Relaxed point defects in SiC (P3m1)

Each is one defect in a periodic cell, named by the atoms that it adds and removes. Nearby atoms may have rearranged, and its site needn't be the most stable one. Unless it was free, the lattice is the bulk crystal's, which may come from another functional.

One interstitial F atom (C190FSi190, charge -1), relaxed in r2SCAN:
381
Lattice="-10.7732 -7.997 0 1.539 -13.3283 0 -4.6171 2.6657 25.182" pbc="T T T"
C -7.694 -18.573 1.818
C -10.847 -8.039 1.818
C -7.622 -8.04 1.818
C -9.241 -15.979 1.88
C -6.145 -15.98 1.88
C -3.076 -15.992 1.881
C -7.694 -13.33 1.881
C -4.617 -13.328 1.88
C -1.556 -13.325 1.88
C -9.235 -10.67 1.877
C -6.15 -10.678 1.88
C -3.08 -10.661 1.881
C -0.005 -10.658 1.877
C -4.601 -7.997 1.88
C -1.536 -7.995 1.88
C -6.149 -5.328 1.877
C -3.078 -5.334 1.88
C -0.002 -5.329 1.88
C -1.549 -2.679 1.88
Si -9.215 -19.558 2.512
Si -7.693 -16.861 2.494
Si -4.614 -16.887 2.512
Si -9.238 -14.211 2.511
Si -6.153 -14.213 2.512
Si -3.082 -14.215 2.512
Si -7.7 -11.55 2.512
Si -4.615 -11.554 2.512
Si -10.771 -11.548 2.511
Si -1.536 -11.546 2.512
Si -9.234 -8.865 2.512
Si -6.138 -8.896 2.494
Si -3.071 -8.884 2.511
Si 0.002 -8.888 2.511
Si -7.712 -6.23 2.512
Si -4.62 -6.219 2.511
Si -1.539 -6.219 2.51
Si -3.08 -3.56 2.511
Si -1.558 -0.898 2.493
F -9.234 -7.107 3.151
C -7.693 -16.874 4.4
C -9.234 -14.217 4.409
C -6.151 -14.219 4.409
C -3.076 -14.211 4.409
C -10.778 -11.562 4.411
C -7.693 -11.565 4.411
C -4.622 -11.552 4.409
C -1.552 -11.545 4.411
C -6.15 -8.889 4.401
C -3.078 -8.884 4.409
C -0.007 -8.874 4.411
C -4.603 -6.217 4.411
C -1.538 -6.219 4.407
C -3.076 -3.553 4.409
C -6.144 -3.545 4.411
C -1.545 -0.89 4.4
C -9.297 -19.509 4.455
C -9.234 -8.959 4.455
C -7.63 -6.183 4.454
Si -7.694 -18.653 5.04
Si -9.233 -15.996 5.028
Si -6.152 -15.997 5.028
Si -10.774 -13.333 5.031
Si -7.691 -13.335 5.03
Si -4.616 -13.328 5.031
Si -1.536 -13.323 5.028
Si -6.161 -10.663 5.028
Si -3.086 -10.661 5.03
Si -10.779 -7.998 5.04
Si -7.69 -8 5.04
Si -4.619 -7.996 5.028
Si -1.542 -7.993 5.031
Si -3.072 -5.329 5.031
Si -4.612 -2.658 5.03
Si -1.537 -2.663 5.028
Si -9.234 -10.696 5.057
Si -0.029 -10.644 5.057
Si -6.126 -5.314 5.057
C -9.235 -15.996 6.922
C -6.152 -15.995 6.922
C -10.772 -13.333 6.924
C -7.695 -13.335 6.924
C -4.617 -13.328 6.923
C -1.539 -13.324 6.922
C -9.234 -10.682 6.945
C -6.159 -10.665 6.923
C -3.084 -10.659 6.924
C -0.017 -10.652 6.944
C -10.777 -7.999 6.933
C -7.691 -8 6.933
C -4.618 -7.995 6.922
C -1.543 -7.995 6.924
C -9.233 -5.326 6.933
C -6.138 -5.321 6.944
C -3.073 -5.328 6.924
C -4.611 -2.662 6.924
C -1.536 -2.665 6.922
Si -9.238 -17.772 7.556
Si -10.774 -15.108 7.553
Si -7.694 -15.111 7.551
Si -4.614 -15.106 7.55
Si -9.233 -12.451 7.564
Si -6.158 -12.442 7.551
Si -3.079 -12.437 7.551
Si -0.002 -12.436 7.556
Si -10.771 -9.777 7.556
Si -7.698 -9.778 7.556
Si -4.623 -9.772 7.551
Si -1.549 -9.769 7.564
Si -9.234 -7.108 7.552
Si -6.155 -7.105 7.556
Si -3.08 -7.106 7.553
Si -7.69 -4.443 7.556
Si -4.607 -4.436 7.563
Si -1.535 -4.442 7.553
Si -3.073 -1.773 7.551
C -7.694 -15.11 9.449
C -4.616 -15.106 9.448
C -6.157 -12.442 9.448
C -3.079 -12.439 9.449
C -4.621 -9.773 9.449
C -3.076 -1.775 9.449
C -9.236 -17.772 9.453
C -10.774 -15.108 9.45
C -9.234 -12.447 9.458
C -10.773 -9.776 9.453
C -7.696 -9.777 9.453
C -1.546 -9.771 9.458
C -12.314 -7.107 9.453
C -9.234 -7.109 9.45
C -6.156 -7.108 9.453
C -3.08 -7.107 9.45
C -7.693 -4.442 9.453
C -4.611 -4.439 9.458
C -1.537 -4.443 9.45
Si -10.776 -18.658 10.073
Si -9.235 -15.996 10.072
Si -6.154 -15.995 10.072
Si -10.774 -13.332 10.075
Si -7.694 -13.333 10.074
Si -4.617 -13.328 10.071
Si -9.234 -10.666 10.073
Si -6.158 -10.664 10.072
Si -3.083 -10.661 10.074
Si -10.774 -7.997 10.071
Si -7.695 -7.997 10.072
Si -4.618 -7.996 10.073
Si -1.542 -7.995 10.075
Si -9.234 -5.331 10.071
Si -6.153 -5.33 10.073
Si -3.075 -5.33 10.075
Si -4.614 -2.662 10.073
Si -1.538 -2.665 10.072
Si -3.079 0.002 10.072
C -10.774 -18.659 11.962
C -9.233 -15.994 11.962
C -6.155 -15.993 11.961
C -10.773 -13.328 11.964
C -7.694 -13.329 11.963
C -4.617 -13.328 11.961
C -12.312 -10.662 11.962
C -9.234 -10.663 11.962
C -6.156 -10.663 11.961
C -3.079 -10.662 11.962
C -10.773 -7.996 11.961
C -7.695 -7.997 11.961
C -4.617 -7.997 11.962
C -1.539 -7.996 11.964
C -9.234 -5.331 11.961
C -6.155 -5.331 11.962
C -3.078 -5.331 11.964
C -4.616 -2.664 11.962
C -3.078 0.001 11.961
Si -10.773 -16.882 12.592
Si -7.694 -16.882 12.591
Si -9.234 -14.217 12.592
Si -6.155 -14.217 12.592
Si -10.773 -11.55 12.592
Si -7.695 -11.551 12.592
Si -4.618 -11.551 12.592
Si -1.539 -11.55 12.592
Si -12.312 -8.884 12.591
Si -9.234 -8.885 12.591
Si -6.157 -8.885 12.591
Si -3.079 -8.885 12.592
Si -10.773 -6.219 12.591
Si -7.695 -6.22 12.591
Si -4.617 -6.219 12.592
Si -1.539 -6.219 12.593
Si -6.155 -3.553 12.592
Si -3.077 -3.553 12.592
Si -4.617 -0.887 12.591
C -10.772 -16.881 14.486
C -12.311 -14.216 14.486
C -9.233 -14.216 14.486
C -6.155 -14.216 14.485
C -10.773 -11.55 14.486
C -7.694 -11.55 14.486
C -4.616 -11.55 14.485
C -1.538 -11.55 14.485
C -12.312 -8.885 14.485
C -9.234 -8.885 14.485
C -6.156 -8.885 14.485
C -3.077 -8.885 14.486
C -10.773 -6.219 14.485
C -7.694 -6.219 14.485
C -4.617 -6.219 14.486
C -9.233 -3.553 14.485
C -6.155 -3.553 14.485
C -3.078 -3.553 14.486
C -4.617 -0.888 14.485
Si -10.773 -18.659 15.109
Si -12.311 -15.993 15.11
Si -9.233 -15.993 15.109
Si -10.773 -13.328 15.11
Si -7.694 -13.328 15.11
Si -4.616 -13.328 15.109
Si -12.312 -10.662 15.109
Si -9.234 -10.662 15.109
Si -6.156 -10.662 15.109
Si -3.078 -10.662 15.11
Si -10.773 -7.996 15.109
Si -7.695 -7.997 15.109
Si -4.617 -7.997 15.109
Si -9.234 -5.331 15.109
Si -6.156 -5.331 15.109
Si -3.078 -5.331 15.11
Si -7.695 -2.665 15.109
Si -4.617 -2.665 15.109
Si -3.078 0.001 15.109
C -12.312 -15.994 16.997
C -9.234 -15.994 16.996
C -10.773 -13.328 16.997
C -7.695 -13.328 16.997
C -4.617 -13.328 16.996
C -12.312 -10.663 16.996
C -9.234 -10.663 16.996
C -6.157 -10.663 16.996
C -3.078 -10.662 16.997
C -10.773 -7.997 16.996
C -7.696 -7.997 16.996
C -4.618 -7.997 16.996
C -12.312 -5.331 16.996
C -9.234 -5.331 16.996
C -6.156 -5.331 16.996
C -3.078 -5.331 16.997
C -7.695 -2.666 16.996
C -4.617 -2.666 16.996
C -3.078 0 16.996
Si -12.312 -17.771 17.623
Si -10.773 -15.106 17.623
Si -7.695 -15.106 17.622
Si -12.312 -12.44 17.624
Si -9.234 -12.44 17.624
Si -6.156 -12.44 17.623
Si -3.078 -12.44 17.623
Si -10.773 -9.774 17.623
Si -7.696 -9.774 17.623
Si -4.618 -9.774 17.623
Si -12.312 -7.109 17.622
Si -9.235 -7.109 17.623
Si -6.157 -7.109 17.622
Si -3.079 -7.109 17.623
Si -10.773 -4.443 17.622
Si -7.696 -4.443 17.622
Si -4.617 -4.443 17.623
Si -6.156 -1.777 17.623
Si -3.078 -1.778 17.623
C -12.313 -17.772 19.508
C -10.773 -15.106 19.508
C -7.695 -15.106 19.507
C -12.312 -12.441 19.509
C -9.234 -12.44 19.509
C -6.157 -12.44 19.509
C -13.852 -9.776 19.507
C -10.774 -9.776 19.509
C -7.697 -9.775 19.509
C -4.619 -9.775 19.508
C -12.313 -7.11 19.507
C -9.235 -7.11 19.508
C -6.158 -7.109 19.507
C -3.079 -7.109 19.508
C -10.773 -4.444 19.507
C -7.695 -4.444 19.508
C -4.618 -4.444 19.508
C -6.157 -1.779 19.508
C -4.618 0.887 19.508
Si -10.774 -16.884 20.141
Si -12.313 -14.218 20.141
Si -9.233 -14.218 20.14
Si -10.774 -11.553 20.143
Si -7.696 -11.552 20.143
Si -4.618 -11.552 20.141
Si -12.313 -8.888 20.14
Si -9.236 -8.887 20.142
Si -6.159 -8.886 20.14
Si -3.079 -8.887 20.141
Si -13.852 -6.221 20.141
Si -10.774 -6.221 20.141
Si -7.697 -6.221 20.142
Si -4.62 -6.221 20.14
Si -9.234 -3.555 20.14
Si -6.157 -3.556 20.141
Si -3.079 -3.556 20.142
Si -7.695 -0.889 20.141
Si -4.618 -0.891 20.14
C -10.774 -16.884 22.03
C -12.313 -14.218 22.031
C -9.231 -14.217 22.029
C -13.852 -11.555 22.033
C -10.774 -11.554 22.034
C -7.695 -11.552 22.034
C -4.619 -11.552 22.031
C -12.314 -8.891 22.029
C -9.237 -8.887 22.034
C -6.161 -8.885 22.029
C -3.08 -8.887 22.029
C -13.853 -6.222 22.029
C -10.775 -6.222 22.03
C -7.698 -6.221 22.032
C -4.621 -6.22 22.028
C -9.232 -3.554 22.028
C -6.157 -3.556 22.032
C -7.695 -0.889 22.032
C -4.618 -0.894 22.028
Si -12.314 -17.772 22.663
Si -10.77 -15.106 22.655
Si -12.313 -12.443 22.661
Si -9.233 -12.441 22.66
Si -6.155 -12.44 22.661
Si -13.853 -9.777 22.66
Si -10.775 -9.777 22.66
Si -7.697 -9.774 22.661
Si -4.622 -9.772 22.655
Si -12.314 -7.114 22.655
Si -9.237 -7.109 22.661
Si -6.159 -7.108 22.66
Si -3.083 -7.108 22.655
Si -10.771 -4.441 22.655
Si -7.696 -4.443 22.66
Si -4.619 -4.444 22.66
Si -9.233 -1.778 22.659
Si -6.157 -1.779 22.66
Si -4.617 0.883 22.655
C -13.859 -15.1 24.532
C -10.765 -15.101 24.532
C -12.312 -12.441 24.547
C -9.232 -12.439 24.545
C -6.157 -12.439 24.547
C -13.852 -9.778 24.544
C -10.774 -9.778 24.545
C -7.698 -9.773 24.546
C -4.627 -9.769 24.532
C -12.313 -7.12 24.532
C -9.236 -7.11 24.546
C -6.159 -7.107 24.544
C -13.852 -4.444 24.545
C -10.765 -4.44 24.532
C -7.694 -4.444 24.545
C -4.618 -4.442 24.545
C -9.232 -1.777 24.544
C -6.158 -1.779 24.545
C -4.619 0.878 24.532
Si -12.312 -15.976 25.158
Si -13.854 -13.329 25.174
Si -10.77 -13.33 25.174
Si -7.694 -13.33 25.176
Si -12.314 -10.664 25.176
Si -9.235 -10.663 25.175
Si -6.157 -10.659 25.174
Si -3.094 -10.672 25.158
Si -13.853 -7.998 25.176
Si -10.776 -8 25.174
Si -7.696 -7.995 25.176
Si -4.617 -7.996 25.176
Si -12.297 -5.341 25.158
Si -9.234 -5.33 25.174
Si -6.156 -5.331 25.174
Si -10.773 -2.667 25.176
Si -7.696 -2.667 25.174
Si -4.618 -2.665 25.174
Si -6.156 -0.002 25.174

One interstitial F atom (C190FSi190, charge +1), loosely relaxed in r2SCAN:
381
Lattice="-10.7732 -7.997 0 1.539 -13.3283 0 -4.6171 2.6657 25.182" pbc="T T T"
C -7.722 -18.648 1.823
C -6.17 -15.979 1.84
C -3.055 -15.978 1.84
C -7.696 -8.03 1.823
C -4.61 -8.017 1.845
C -3.055 -5.323 1.845
C -9.235 -15.992 1.871
C -7.693 -13.327 1.875
C -4.614 -13.33 1.875
C -1.53 -13.325 1.875
C -9.231 -10.667 1.873
C -6.152 -10.668 1.871
C -3.076 -10.666 1.876
C -0.002 -10.659 1.874
C -10.767 -7.995 1.873
C -1.538 -7.996 1.876
C -6.154 -5.331 1.9
C 0.006 -5.33 1.875
C -1.531 -2.662 1.872
Si -4.612 -16.806 2.418
Si -7.769 -6.265 2.385
Si -4.552 -6.255 2.427
Si -9.241 -19.545 2.498
Si -7.697 -16.88 2.487
Si -9.23 -14.216 2.506
Si -6.157 -14.21 2.503
Si -3.067 -14.207 2.501
Si -10.767 -11.551 2.506
Si -7.692 -11.552 2.505
Si -4.613 -11.553 2.507
Si -1.536 -11.549 2.507
Si -9.234 -8.894 2.498
Si -6.153 -8.892 2.488
Si -3.071 -8.893 2.504
Si 0.001 -8.883 2.507
Si -1.526 -6.219 2.502
Si -3.066 -3.549 2.491
Si -1.531 -0.885 2.507
C -7.761 -6.262 4.225
C -4.606 -16.831 4.294
C -4.576 -6.236 4.317
Si -6.163 -5.334 4.341
C -9.228 -19.542 4.402
C -7.687 -16.884 4.39
C -9.229 -14.217 4.402
C -6.151 -14.225 4.405
C -3.07 -14.218 4.401
C -7.688 -11.551 4.402
C -4.612 -11.553 4.404
C -10.766 -11.549 4.402
C -1.534 -11.548 4.403
C -9.224 -8.885 4.4
C -6.151 -8.883 4.39
C -3.081 -8.88 4.406
C 0.002 -8.881 4.404
C -1.538 -6.214 4.402
C -3.071 -3.551 4.391
C -1.529 -0.884 4.404
Si -7.683 -18.658 5.007
Si -9.23 -15.993 5.027
Si -6.153 -16.006 5.021
Si -10.767 -13.326 5.028
Si -7.689 -13.329 5.028
Si -4.611 -13.332 5.03
Si -1.531 -13.325 5.028
Si -9.226 -10.662 5.027
Si -6.15 -10.664 5.027
Si -3.074 -10.661 5.029
Si 0.005 -10.659 5.028
Si -10.761 -7.992 5.028
Si -7.684 -7.99 5.003
Si -4.624 -7.994 5.024
Si -1.538 -7.992 5.03
Si -3.074 -5.319 5.018
Si -4.605 -2.668 5.012
Si -1.529 -2.661 5.026
F -6.517 -5.424 5.992
C -9.222 -15.995 6.917
C -6.137 -16.013 6.93
C -10.763 -13.327 6.916
C -7.685 -13.327 6.917
C -4.61 -13.329 6.92
C -1.533 -13.324 6.916
C -9.226 -10.656 6.916
C -6.148 -10.655 6.917
C -3.069 -10.659 6.917
C 0.01 -10.662 6.917
C -10.759 -7.99 6.919
C -7.67 -7.965 6.92
C -4.618 -7.979 6.927
C -1.533 -7.992 6.919
C -9.194 -5.326 6.926
C -3.076 -5.328 6.917
C -4.616 -2.669 6.914
C -1.532 -2.663 6.916
C -6.136 -5.323 7.433
Si -7.69 -9.767 7.549
Si -9.226 -17.773 7.553
Si -10.763 -15.105 7.553
Si -7.688 -15.1 7.555
Si -4.611 -15.101 7.566
Si -9.225 -12.436 7.552
Si -6.149 -12.435 7.553
Si -3.072 -12.437 7.553
Si 0.009 -12.439 7.553
Si -10.765 -9.769 7.551
Si -4.606 -9.775 7.555
Si -1.529 -9.771 7.553
Si -9.222 -7.101 7.567
Si -3.068 -7.106 7.565
Si -4.534 -4.396 7.641
Si -1.522 -4.44 7.551
Si -3.068 -1.768 7.55
Si -6.138 -7.186 7.706
Si -7.755 -4.392 7.73
C -10.767 -15.105 9.446
C -9.232 -12.437 9.445
C -6.152 -12.435 9.446
C -3.074 -12.439 9.446
C -10.772 -9.773 9.445
C -7.694 -9.771 9.447
C -1.535 -9.772 9.446
C -12.308 -7.109 9.446
C -1.537 -4.445 9.446
C -3.079 -1.778 9.446
C -9.232 -17.772 9.45
C -7.69 -15.099 9.451
C -4.615 -15.106 9.461
C -4.61 -9.772 9.45
C -9.227 -7.104 9.464
C -3.077 -7.108 9.46
C -4.604 -4.436 9.512
C -6.152 -7.139 9.555
C -7.726 -4.42 9.572
Si -10.772 -18.66 10.074
Si -9.229 -15.992 10.076
Si -6.16 -15.967 10.124
Si -10.768 -13.328 10.072
Si -7.692 -13.321 10.074
Si -4.614 -13.322 10.077
Si -9.234 -10.661 10.072
Si -6.153 -10.659 10.074
Si -3.071 -10.663 10.074
Si -10.772 -7.997 10.078
Si -7.707 -8.011 10.118
Si -4.598 -8.011 10.118
Si -1.531 -7.997 10.077
Si -9.256 -5.334 10.124
Si -6.159 -5.331 10.143
Si -3.063 -5.336 10.102
Si -4.613 -2.651 10.103
Si -1.537 -2.665 10.073
Si -3.075 0.002 10.073
C -10.771 -18.659 11.96
C -9.229 -15.993 11.962
C -6.154 -15.978 11.994
C -10.769 -13.328 11.958
C -7.692 -13.323 11.96
C -4.614 -13.322 11.963
C -12.311 -10.662 11.958
C -9.234 -10.66 11.959
C -6.154 -10.658 11.96
C -3.074 -10.661 11.96
C -10.774 -7.997 11.964
C -7.701 -8 11.99
C -4.604 -8.002 11.99
C -1.533 -7.998 11.962
C -9.242 -5.335 11.995
C -6.152 -5.33 12.006
C -3.069 -5.333 11.979
C -4.614 -2.658 11.979
C -3.076 0.002 11.959
Si -10.767 -16.882 12.594
Si -7.695 -16.878 12.609
Si -9.23 -14.214 12.592
Si -6.154 -14.203 12.607
Si -10.771 -11.551 12.591
Si -1.536 -11.55 12.593
Si -7.694 -11.547 12.592
Si -4.614 -11.546 12.594
Si -12.312 -8.886 12.594
Si -9.24 -8.888 12.605
Si -6.153 -8.886 12.606
Si -3.066 -8.889 12.605
Si -10.779 -6.223 12.607
Si -7.699 -6.221 12.618
Si -4.608 -6.222 12.615
Si -1.53 -6.222 12.599
Si -3.073 -3.552 12.601
Si -6.153 -3.545 12.616
Si -4.615 -0.88 12.6
C -10.768 -16.881 14.486
C -12.306 -14.217 14.488
C -9.23 -14.215 14.484
C -6.153 -14.209 14.494
C -10.771 -11.55 14.483
C -7.693 -11.547 14.484
C -4.614 -11.547 14.485
C -1.536 -11.55 14.484
C -12.311 -8.885 14.485
C -9.235 -8.885 14.492
C -6.153 -8.884 14.493
C -3.071 -8.886 14.492
C -10.774 -6.22 14.494
C -7.694 -6.219 14.502
C -4.61 -6.22 14.499
C -9.232 -3.551 14.495
C -3.074 -3.553 14.49
C -6.152 -3.549 14.5
C -4.614 -0.884 14.489
Si -10.773 -18.658 15.113
Si -12.307 -15.994 15.113
Si -9.232 -15.991 15.113
Si -10.769 -13.326 15.11
Si -7.694 -13.324 15.111
Si -4.614 -13.323 15.114
Si -12.308 -10.661 15.11
Si -9.233 -10.662 15.111
Si -6.154 -10.662 15.112
Si -3.075 -10.663 15.112
Si -10.774 -7.997 15.115
Si -7.694 -7.998 15.118
Si -4.612 -7.999 15.117
Si -9.234 -5.33 15.118
Si -6.152 -5.33 15.119
Si -3.071 -5.33 15.115
Si -7.693 -2.661 15.117
Si -4.612 -2.662 15.116
Si -3.075 0.002 15.111
C -12.309 -15.993 16.997
C -9.233 -15.992 16.997
C -10.77 -13.327 16.995
C -7.693 -13.327 16.997
C -4.615 -13.327 16.998
C -12.309 -10.662 16.996
C -9.232 -10.663 16.996
C -6.154 -10.663 16.997
C -3.076 -10.663 16.997
C -10.771 -7.996 16.998
C -7.693 -7.997 17.001
C -4.614 -7.998 17
C -12.311 -5.329 16.997
C -9.233 -5.33 17.001
C -6.153 -5.331 17.001
C -3.074 -5.33 16.999
C -7.693 -2.664 17.001
C -4.613 -2.664 16.999
C -3.076 0.001 16.996
Si -12.311 -17.771 17.621
Si -10.771 -15.104 17.621
Si -7.694 -15.104 17.622
Si -12.309 -12.438 17.62
Si -9.232 -12.439 17.62
Si -6.154 -12.44 17.621
Si -3.076 -12.44 17.621
Si -10.77 -9.774 17.62
Si -7.693 -9.775 17.622
Si -4.616 -9.775 17.622
Si -12.311 -7.108 17.62
Si -9.232 -7.108 17.623
Si -6.154 -7.109 17.623
Si -3.076 -7.109 17.622
Si -10.772 -4.441 17.622
Si -7.693 -4.442 17.623
Si -4.614 -4.443 17.622
Si -6.153 -1.776 17.622
Si -3.074 -1.776 17.621
C -12.312 -17.772 19.506
C -10.772 -15.105 19.507
C -7.694 -15.106 19.507
C -12.311 -12.44 19.507
C -9.232 -12.44 19.506
C -6.154 -12.441 19.507
C -13.849 -9.775 19.506
C -10.77 -9.775 19.506
C -7.693 -9.776 19.508
C -4.616 -9.775 19.507
C -12.31 -7.109 19.506
C -9.233 -7.11 19.508
C -6.155 -7.11 19.508
C -3.077 -7.108 19.507
C -10.772 -4.443 19.508
C -7.693 -4.444 19.508
C -4.615 -4.443 19.507
C -6.154 -1.777 19.508
C -4.615 0.888 19.506
Si -10.773 -16.883 20.133
Si -12.311 -14.217 20.134
Si -9.233 -14.217 20.133
Si -10.772 -11.552 20.133
Si -7.693 -11.552 20.135
Si -4.615 -11.552 20.135
Si -12.31 -8.888 20.133
Si -9.232 -8.888 20.136
Si -6.155 -8.887 20.137
Si -3.078 -8.886 20.133
Si -13.849 -6.222 20.132
Si -10.771 -6.221 20.135
Si -7.694 -6.222 20.135
Si -4.617 -6.22 20.135
Si -9.232 -3.555 20.134
Si -6.154 -3.555 20.134
Si -3.077 -3.555 20.134
Si -7.693 -0.889 20.135
Si -4.614 -0.889 20.135
C -10.773 -16.884 22.026
C -12.311 -14.219 22.028
C -9.232 -14.217 22.026
C -13.853 -11.552 22.027
C -10.773 -11.554 22.026
C -7.691 -11.552 22.028
C -4.612 -11.551 22.028
C -12.31 -8.892 22.025
C -9.233 -8.89 22.028
C -6.155 -8.887 22.031
C -3.079 -8.885 22.025
C -13.848 -6.223 22.024
C -10.772 -6.222 22.028
C -7.695 -6.223 22.028
C -4.621 -6.219 22.026
C -9.232 -3.555 22.027
C -6.155 -3.553 22.027
C -7.693 -0.889 22.029
C -4.613 -0.888 22.027
Si -12.314 -17.774 22.641
Si -10.77 -15.107 22.643
Si -12.315 -12.44 22.645
Si -9.232 -12.438 22.645
Si -6.149 -12.438 22.646
Si -13.849 -9.776 22.649
Si -10.771 -9.778 22.649
Si -12.31 -7.117 22.641
Si -9.233 -7.114 22.646
Si -3.083 -7.106 22.642
Si -10.771 -4.443 22.643
Si -7.692 -4.445 22.645
Si -4.618 -4.443 22.65
Si -9.233 -1.778 22.644
Si -6.151 -1.776 22.646
Si -4.613 0.888 22.65
Si -7.693 -9.776 22.652
Si -4.615 -9.774 22.651
Si -6.157 -7.11 22.651
C -13.86 -15.1 24.526
C -10.771 -15.106 24.536
C -12.318 -12.438 24.531
C -9.231 -12.439 24.533
C -6.145 -12.435 24.532
C -13.849 -9.776 24.54
C -10.771 -9.78 24.54
C -7.692 -9.776 24.543
C -4.613 -9.773 24.541
C -12.309 -7.122 24.525
C -9.233 -7.117 24.534
C -6.157 -7.108 24.542
C -13.851 -4.445 24.528
C -10.77 -4.444 24.536
C -7.692 -4.444 24.534
C -4.619 -4.441 24.54
C -9.23 -1.777 24.537
C -6.147 -1.773 24.533
C -4.611 0.889 24.54
Si -12.327 -15.989 25.131
Si -10.779 -13.32 25.14
Si -7.682 -13.318 25.141
Si -12.313 -5.349 25.131
Si -9.228 -5.343 25.143
Si -7.681 -2.663 25.143
Si -13.855 -13.326 25.16
Si -12.311 -10.664 25.164
Si -9.231 -10.663 25.165
Si -6.151 -10.66 25.165
Si -3.075 -10.662 25.162
Si -13.848 -8.001 25.162
Si -10.771 -8.004 25.161
Si -7.693 -8 25.166
Si -4.619 -7.995 25.164
Si -6.155 -5.332 25.165
Si -10.769 -2.665 25.151
Si -4.613 -2.665 25.165
Si -6.148 0.003 25.162

Mn in place of one Si atom (C90MnSi89, charge +3, atomic moments summing to 2 μB), relaxed in r2SCAN:
180
Lattice="9.2341 0 0 4.6171 7.997 0 0 0 25.182" pbc="T T T"
C 0.003 0.003 1.881
C 3.082 0.003 1.881
C 6.16 0.003 1.881
C 1.543 2.669 1.881
C 4.621 2.669 1.882
C 7.699 2.669 1.882
C 3.082 5.334 1.881
C 6.16 5.334 1.882
C 9.238 5.334 1.881
Si 3.079 1.777 2.515
Si 6.157 1.777 2.515
Si 9.235 1.777 2.515
Si 4.618 4.443 2.515
Si 7.696 4.443 2.515
Si 10.774 4.443 2.515
Si 6.157 7.109 2.515
Si 9.235 7.109 2.515
Si 12.313 7.108 2.515
C 3.087 1.785 4.405
C 6.166 1.785 4.406
C 9.244 1.785 4.406
C 4.627 4.45 4.406
C 7.705 4.45 4.406
C 10.783 4.45 4.406
C 6.165 7.116 4.406
C 9.244 7.116 4.406
C 12.321 7.116 4.406
Si 0.01 0.009 5.034
Si 3.088 0.009 5.034
Si 6.166 0.009 5.034
Si 1.549 2.675 5.034
Si 4.627 2.675 5.034
Si 7.705 2.675 5.034
Si 3.088 5.34 5.034
Si 6.166 5.341 5.034
Si 9.244 5.34 5.034
C 0.004 0.003 6.918
C 3.082 0.003 6.918
C 6.16 0.003 6.918
C 1.543 2.669 6.917
C 4.622 2.669 6.918
C 7.699 2.668 6.918
C 3.082 5.334 6.918
C 6.16 5.334 6.918
C 9.238 5.334 6.918
Si 1.545 0.894 7.554
Si 4.623 0.894 7.555
Si 7.701 0.894 7.555
Si 3.084 3.56 7.555
Si 6.162 3.56 7.555
Si 9.24 3.559 7.554
Si 4.623 6.225 7.555
Si 7.701 6.225 7.554
Si 10.78 6.225 7.555
C 1.539 0.887 9.443
C 4.617 0.887 9.444
C 7.694 0.887 9.444
C 3.078 3.553 9.443
C 6.156 3.553 9.443
C 9.234 3.553 9.443
C 4.616 6.218 9.444
C 7.695 6.218 9.443
C 10.773 6.218 9.444
Si 1.537 2.663 10.072
Si 4.616 2.663 10.073
Si 7.693 2.663 10.073
Si 3.076 5.328 10.075
Si 6.154 5.328 10.073
Si 9.232 5.328 10.074
Si 4.615 7.994 10.072
Si 7.693 7.994 10.072
Si 10.771 7.994 10.075
C 0.004 0.002 11.955
C 3.082 0.002 11.955
C 6.16 0.002 11.96
C 1.543 2.668 11.955
C 4.623 2.669 11.956
C 7.698 2.669 11.956
C 3.082 5.333 11.96
C 6.161 5.333 11.957
C 9.238 5.333 11.959
Si 3.084 1.781 12.584
Si 6.159 1.779 12.593
Si 9.235 1.78 12.584
Si 4.621 4.444 12.593
Si 7.698 4.444 12.594
Si 10.775 4.443 12.59
Si 6.159 7.108 12.585
Si 9.236 7.109 12.59
Si 12.315 7.11 12.589
C 3.089 1.785 14.476
C 6.163 1.783 14.486
C 9.239 1.783 14.478
C 4.624 4.448 14.486
C 7.701 4.448 14.486
C 10.778 4.448 14.489
C 6.163 7.112 14.479
C 9.24 7.111 14.488
C 12.316 7.112 14.486
Si 0.009 0.006 15.079
Si 3.077 0.011 15.083
Si 6.16 0.007 15.108
Si 1.546 2.659 15.083
Si 4.626 2.672 15.109
Si 7.698 2.671 15.109
Si 3.085 5.332 15.109
Si 6.161 5.333 15.109
Si 9.236 5.333 15.113
C 4.627 2.672 16.998
C 7.695 2.671 16.999
C 10.781 2.683 16.992
C 6.159 5.331 17
C 9.236 5.332 16.999
C 12.309 5.331 16.998
C 7.717 7.996 16.992
C 10.771 7.995 16.998
C 13.826 7.984 16.993
Mn 1.529 0.881 17.622
Si 4.627 0.914 17.645
Si 7.675 0.912 17.647
Si 3.103 3.55 17.643
Si 6.158 3.556 17.631
Si 9.213 3.559 17.639
Si 4.625 6.191 17.646
Si 7.69 6.198 17.64
Si 10.769 6.216 17.633
C 1.534 0.884 19.528
C 4.617 0.887 19.52
C 7.685 0.887 19.521
C 3.077 3.554 19.519
C 6.152 3.552 19.517
C 9.228 3.555 19.517
C 4.61 6.212 19.52
C 7.694 6.214 19.517
C 10.769 6.217 19.514
Si 3.093 1.785 20.147
Si 9.206 1.786 20.146
Si 10.767 4.441 20.148
Si 6.15 7.077 20.145
Si 9.231 7.103 20.149
Si 12.303 7.102 20.149
Si 6.149 1.777 20.157
Si 4.614 4.435 20.156
Si 7.687 4.437 20.153
C 3.066 1.768 22.037
C 6.146 1.77 22.043
C 9.226 1.769 22.037
C 4.608 4.434 22.043
C 7.685 4.435 22.041
C 10.763 4.436 22.038
C 6.146 7.103 22.037
C 9.225 7.101 22.038
C 12.302 7.101 22.038
Si 1.529 0.881 22.664
Si 4.608 0.879 22.664
Si 7.684 0.879 22.664
Si 3.067 3.549 22.664
Si 6.147 3.547 22.668
Si 9.225 3.549 22.663
Si 4.604 6.212 22.664
Si 7.688 6.212 22.663
Si 10.763 6.212 22.663
C 1.536 0.886 24.549
C 4.613 0.887 24.549
C 7.693 0.887 24.55
C 3.075 3.551 24.549
C 9.231 3.552 24.549
C 4.615 6.218 24.55
C 7.692 6.218 24.549
C 10.77 6.218 24.549
C 6.153 3.552 24.553
Si 4.612 2.662 25.178
Si 7.691 2.662 25.178
Si 10.768 2.662 25.177
Si 6.151 5.328 25.178
Si 9.229 5.328 25.177
Si 12.307 5.328 25.177
Si 7.69 7.993 25.177
Si 10.768 7.993 25.177
Si 13.846 7.993 25.177
